Relaxed crystal structures

CsSb2F11 (P21/c), relaxed in r2SCAN+rVV10:
{"group": "P2_1/c", "cell": {"a": 7.619, "b": 13.906, "c": 9.284, "beta": 114.63}, "sites": [["Cs", "4e", 0.2268, 0.1324, 0.2232], ["Sb", "4e", 0.228, 0.6947, 0.8092], ["Sb", "4e", 0.239, 0.0476, 0.7603], ["F", "4e", 0.0047, 0.6313, 0.8443], ["F", "4e", 0.0232, 0.741, 0.6251], ["F", "4e", 0.0845, 0.5537, 0.1414], ["F", "4e", 0.146, 0.021, 0.9148], ["F", "4e", 0.1931, 0.7, 0.4206], ["F", "4e", 0.2407, 0.5829, 0.7016], ["F", "4e", 0.2947, 0.0887, 0.5914], ["F", "4e", 0.3532, 0.1598, 0.8731], ["F", "4e", 0.3832, 0.6342, 1.0008], ["F", "4e", 0.4287, 0.7449, 0.279], ["F", "4e", 0.4591, 0.5297, 0.3472]]}

CsAlF4 (P-62m), relaxed in r2SCAN+rVV10:
{"group": "P-62m", "cell": {"a": 9.358, "c": 3.704}, "sites": [["Cs", "3g", 0.5703, 0, 0.5], ["Al", "3f", 0.2193, 0, 0], ["F", "3f", 0.844, 0, 0], ["F", "3g", 0.2107, 0, 0.5], ["F", "6j", 0.4256, 0.1591, 0]]}

CsScF4 (P4/mmm), relaxed in r2SCAN+rVV10:
{"group": "P4/mmm", "cell": {"a": 4.044, "c": 6.678}, "sites": [["Cs", "1d", 0.5, 0.5, 0.5], ["Sc", "1a", 0, 0, 0], ["F", "2f", 0, 0.5, 0], ["F", "2g", 0, 0, 0.2949]]}

CsAl2F7 (Cmcm), relaxed in r2SCAN+rVV10:
{"group": "Cmcm", "cell": {"a": 3.652, "b": 21.419, "c": 6.986}, "sites": [["Cs", "4c", 0.5, 0.8255, 0.25], ["Al", "4a", 0, 0, 0], ["Al", "4c", 0, 0.1436, 0.25], ["F", "4c", 0, 0.9762, 0.25], ["F", "8f", 0, 0.0801, 0.0655], ["F", "8f", 0, 0.1977, 0.0665], ["F", "4b", 0.5, 0, 0], ["F", "4c", 0.5, 0.1355, 0.25]]}

CsSc2F7 (Cmcm), relaxed in r2SCAN+rVV10:
{"group": "Cmcm", "cell": {"a": 4.049, "b": 23.523, "c": 7.582}, "sites": [["Cs", "4c", 0.5, 0.8149, 0.25], ["Sc", "4a", 0, 0, 0], ["Sc", "4c", 0, 0.1479, 0.25], ["F", "4c", 0, 0.973, 0.25], ["F", "8f", 0, 0.0819, 0.068], ["F", "8f", 0, 0.2012, 0.0543], ["F", "4b", 0.5, 0, 0], ["F", "4c", 0.5, 0.1431, 0.25]]}

CsCrF4 (P-62m), relaxed in r2SCAN+rVV10:
{"group": "P-62m", "cell": {"a": 9.48, "c": 3.862}, "sites": [["Cs", "3g", 0.574, 0, 0.5], ["Cr", "3f", 0.2276, 0, 0], ["F", "3f", 0.8311, 0, 0], ["F", "3g", 0.2231, 0, 0.5], ["F", "6j", 0.4438, 0.1635, 0]]}

CsCr2F7 (Cmcm), relaxed in r2SCAN+rVV10:
{"group": "Cmcm", "cell": {"a": 3.828, "b": 22.141, "c": 7.249}, "sites": [["Cs", "4c", 0.5, 0.8234, 0.25], ["Cr", "4a", 0, 0, 0], ["Cr", "4c", 0, 0.1457, 0.25], ["F", "4c", 0, 0.9741, 0.25], ["F", "8f", 0, 0.083, 0.0575], ["F", "8f", 0, 0.2019, 0.0637], ["F", "4b", 0.5, 0, 0], ["F", "4c", 0.5, 0.1412, 0.25]]}

Cs2Al5F17 (Immm), relaxed in r2SCAN+rVV10:
{"group": "Immm", "cell": {"a": 3.64, "b": 26.032, "c": 7.088}, "sites": [["Cs", "4h", 0, 0.724, 0.5], ["Al", "2a", 0, 0, 0], ["Al", "8l", 0, 0.1145, 0.2541], ["F", "8l", 0, 0.0479, 0.1839], ["F", "4g", 0, 0.1298, 0], ["F", "4h", 0, 0.0974, 0.5], ["F", "8l", 0, 0.1811, 0.2934], ["F", "2b", 0, 0.5, 0.5], ["F", "8l", 0, 0.6137, 0.2513]]}

Cs2Al5F17 (Cmmm), relaxed in r2SCAN+rVV10:
{"group": "Cmmm", "cell": {"a": 7.113, "b": 24.998, "c": 3.636}, "sites": [["Cs", "4j", 0, 0.2374, 0.5], ["Al", "2a", 0, 0, 0], ["Al", "8p", 0.2534, 0.1191, 0], ["F", "8p", 0.1833, 0.0499, 0], ["F", "4i", 0, 0.1354, 0], ["F", "4i", 0, 0.6013, 0], ["F", "8p", 0.2961, 0.1883, 0], ["F", "2d", 0, 0, 0.5], ["F", "8q", 0.2494, 0.1184, 0.5]]}

CsAl2F7 (Pmma), relaxed in r2SCAN+rVV10:
{"group": "Pmma", "cell": {"a": 7.013, "b": 3.643, "c": 11.102}, "sites": [["Cs", "2f", 0.25, 0.5, 0.5911], ["Al", "2a", 0, 0, 0], ["Al", "2e", 0.25, 0, 0.2735], ["F", "2e", 0.25, 0, 0.9561], ["F", "4i", 0.0657, 0, 0.1552], ["F", "4i", 0.0709, 0, 0.3829], ["F", "2b", 0, 0.5, 0], ["F", "2f", 0.25, 0.5, 0.2642]]}

CsAl3F10 (Immm), relaxed in r2SCAN+rVV10:
{"group": "Immm", "cell": {"a": 3.629, "b": 28.479, "c": 7}, "sites": [["Cs", "4g", 0, 0.6936, 0], ["Al", "8l", 0, 0.0615, 0.2489], ["Al", "4g", 0, 0.1694, 0], ["F", "8l", 0, 0.1222, 0.1884], ["F", "4i", 0, 0, 0.3079], ["F", "4g", 0, 0.0466, 0], ["F", "4h", 0, 0.0771, 0.5], ["F", "8l", 0, 0.2104, 0.1823], ["F", "8l", 0, 0.5611, 0.2478], ["F", "4h", 0, 0.6629, 0.5]]}

CsAl3F10 (C2/m), relaxed in r2SCAN+rVV10:
{"group": "C2/m", "cell": {"a": 28.708, "b": 6.973, "c": 7.225, "beta": 97.24}, "sites": [["Cs", "4i", 0.6929, 0, 0.3467], ["Cs", "4i", 0.6935, 0, 0.8468], ["Al", "8j", 0.0614, 0.2487, 0.0309], ["Al", "8j", 0.0614, 0.2487, 0.5306], ["Al", "4i", 0.1695, 0, 0.085], ["Al", "4i", 0.1695, 0, 0.5848], ["F", "8j", 0.1222, 0.1894, 0.0594], ["F", "8j", 0.1222, 0.1894, 0.5631], ["F", "4g", 0, 0.307, 0], ["F", "4h", 0, 0.307, 0.5], ["F", "4i", 0.0469, 0, 0.056], ["F", "4i", 0.0469, 0, 0.491], ["F", "4i", 0.5764, 0, 0.009], ["F", "4i", 0.5764, 0, 0.5675], ["F", "8j", 0.2105, 0.1827, 0.107], ["F", "8j", 0.2106, 0.1826, 0.6038], ["F", "8j", 0.0632, 0.2823, 0.2816], ["F", "8j", 0.059, 0.2208, 0.7795], ["F", "4i", 0.162, 0, 0.3311], ["F", "4i", 0.1635, 0, 0.8319]]}

CsNiF3 (P63/mmc), relaxed in r2SCAN+rVV10:
{"group": "P6_3/mmc", "cell": {"a": 6.146, "c": 5.163}, "sites": [["Cs", "2d", "1/3", "2/3", 0.75], ["Ni", "2a", 0, 0, 0], ["F", "6h", 0.1442, 0.2884, 0.25]]}

CsBeF3 (Pnma), relaxed in r2SCAN+rVV10:
{"group": "Pnma", "cell": {"a": 4.788, "b": 6.007, "c": 12.162}, "sites": [["Cs", "4c", 0.2749, 0.25, 0.1086], ["Be", "4c", 0.6667, 0.25, 0.6792], ["F", "4c", 0.8395, 0.25, 0.7908], ["F", "8d", 0.7285, 0.0374, 0.6172]]}

CsAl2F7 (P2/c), relaxed in r2SCAN+rVV10:
{"group": "P2/c", "cell": {"a": 10.11, "b": 5.121, "c": 5.124, "beta": 89.79}, "sites": [["Cs", "2f", 0.5, 0.7453, 0.25], ["Al", "4g", 0.1767, 0.2496, 0.2507], ["F", "2e", 0, 0.2687, 0.25], ["F", "4g", 0.3506, 0.2368, 0.2513], ["F", "4g", 0.169, 0.9688, 0.0319], ["F", "4g", 0.1817, 0.4686, 0.9693]]}

CsAl2F7 (P6/m), relaxed in r2SCAN+rVV10:
{"group": "P6/m", "cell": {"a": 16.524, "c": 3.64}, "sites": [["Cs", "6k", 0.4961, 0.3683, 0.5], ["Al", "6j", 0.2303, 0.1763, 0], ["Al", "6j", 0.4133, 0.1246, 0], ["F", "6j", 0.1708, 0.0515, 0], ["F", "6j", 0.3428, 0.1839, 0], ["F", "6j", 0.3009, 0.0118, 0], ["F", "6j", 0.4683, 0.0585, 0], ["F", "6j", 0.5151, 0.233, 0], ["F", "6k", 0.2312, 0.1765, 0.5], ["F", "6k", 0.404, 0.1224, 0.5]]}
